Relaxed structures: Nb(110) on YF3(010) (β-YF3 structure)

The metal film is strained to fit the substrate, and the learned potential PET-MAD placed it. DFT then relaxed the substrate's upper half and the film's two nearest planes, with the rest of the film rigid.

The substrate's slab alone (72 F and 24 Y atoms), relaxed in r2SCAN+rVV10:
96
Lattice="4.3468 6.3644 0 -8.6937 6.3644 0 0 0 33.5132" pbc="T T F"
F -0.607 1.011 5.5
F -1.57 4.194 5.5
F 2.777 4.194 5.5
F -4.954 7.376 5.5
F -0.607 7.376 5.5
F -1.57 10.558 5.5
F -3.895 3.318 6.714
F 0.452 3.318 6.714
F -6.976 6.5 6.714
F -2.629 6.5 6.714
F 1.718 6.5 6.714
F -3.895 9.683 6.714
Y -1.827 2.38 6.757
Y -4.697 5.563 6.757
Y -0.35 5.563 6.757
Y -6.174 8.745 6.757
Y -1.827 8.745 6.757
Y -4.697 11.927 6.757
F -0.559 1.054 8.074
F -1.617 4.236 8.074
F 2.73 4.236 8.074
F -4.906 7.418 8.074
F -0.559 7.418 8.074
F -1.617 10.6 8.074
F -2.703 2.139 8.891
F -3.82 5.321 8.892
F 0.527 5.321 8.892
F -7.05 8.503 8.891
F -2.703 8.503 8.891
F -3.82 11.685 8.892
Y 0.281 0.831 10.19
F -0.378 3.042 10.198
Y -2.457 4.013 10.19
Y 1.89 4.013 10.19
F -6.144 6.225 10.197
F -1.797 6.225 10.197
F 2.55 6.225 10.197
Y -4.066 7.196 10.19
Y 0.281 7.196 10.19
F -4.725 9.407 10.198
F -0.378 9.407 10.198
Y -2.457 10.378 10.19
F -2.687 2.126 11.468
F -3.833 5.308 11.468
F 0.514 5.308 11.468
F -7.034 8.49 11.468
F -2.687 8.49 11.468
F -3.833 11.672 11.468
F -0.514 1.056 12.332
F -1.66 4.239 12.332
F 2.687 4.238 12.332
F -4.861 7.421 12.332
F -0.514 7.421 12.332
F -1.66 10.603 12.332
Y -1.892 2.349 13.607
F -3.97 3.32 13.6
F 0.376 3.32 13.6
Y -4.63 5.531 13.607
Y -0.283 5.531 13.607
F -6.898 6.502 13.6
F -2.551 6.502 13.6
F 1.796 6.502 13.6
Y -6.239 8.713 13.607
Y -1.892 8.713 13.607
F -3.971 9.684 13.6
Y -4.63 11.895 13.607
F -0.529 1.04 14.906
F -1.647 4.222 14.906
F 2.7 4.222 14.906
F -4.876 7.404 14.906
F -0.53 7.404 14.906
F -1.647 10.586 14.906
F -2.733 2.123 15.72
F -3.791 5.306 15.72
F 0.556 5.306 15.72
F -7.08 8.488 15.72
F -2.733 8.488 15.72
F -3.791 11.67 15.72
Y 0.347 0.795 17.037
Y -2.524 3.978 17.036
Y 1.823 3.978 17.036
Y -4 7.16 17.037
Y 0.347 7.16 17.037
Y -2.524 10.342 17.036
F -0.456 3.04 17.08
F -6.068 6.222 17.08
F -1.721 6.222 17.08
F 2.625 6.222 17.08
F -4.803 9.405 17.08
F -0.456 9.405 17.08
F -2.781 2.165 18.293
F -3.743 5.347 18.293
F 0.603 5.347 18.293
F -7.128 8.529 18.293
F -2.781 8.529 18.293
F -3.743 11.711 18.293

The strained film alone (48 Nb atoms), relaxed in r2SCAN+rVV10:
48
Lattice="4.3468 6.3644 0 -8.6937 6.3644 0 0 0 33.5132" pbc="T T F"
Nb -0.657 1.589 20.204
Nb -2.83 3.18 20.204
Nb 0.068 4.24 20.204
Nb -5.004 4.771 20.204
Nb 2.966 5.301 20.204
Nb -2.106 5.832 20.204
Nb -7.177 6.362 20.204
Nb 0.792 6.892 20.204
Nb -4.279 7.423 20.204
Nb -1.381 8.483 20.204
Nb -6.453 9.014 20.204
Nb -3.555 10.075 20.204
Nb 0.79 2.118 22.642
Nb -1.383 3.709 22.642
Nb 1.515 4.769 22.642
Nb -3.557 5.3 22.642
Nb -0.659 6.361 22.642
Nb -5.73 6.891 22.642
Nb 2.239 7.421 22.642
Nb -2.832 7.952 22.642
Nb 0.066 9.012 22.642
Nb -5.006 9.543 22.642
Nb -2.108 10.603 22.642
Nb -4.281 12.194 22.642
Nb -0.661 1.585 25.1
Nb -2.834 3.176 25.1
Nb 0.064 4.237 25.1
Nb -5.007 4.767 25.1
Nb 2.962 5.298 25.1
Nb -2.11 5.828 25.1
Nb -7.181 6.358 25.1
Nb 0.788 6.889 25.1
Nb -4.283 7.419 25.1
Nb -1.385 8.48 25.1
Nb -6.456 9.01 25.1
Nb -3.558 10.071 25.1
Nb 0.788 2.115 27.43
Nb -1.385 3.707 27.43
Nb 1.513 4.767 27.43
Nb -3.558 5.298 27.43
Nb -0.661 6.358 27.43
Nb -5.732 6.889 27.43
Nb 2.237 7.419 27.43
Nb -2.834 7.949 27.43
Nb 0.064 9.01 27.43
Nb -5.007 9.541 27.43
Nb -2.11 10.601 27.43
Nb -4.283 12.192 27.43
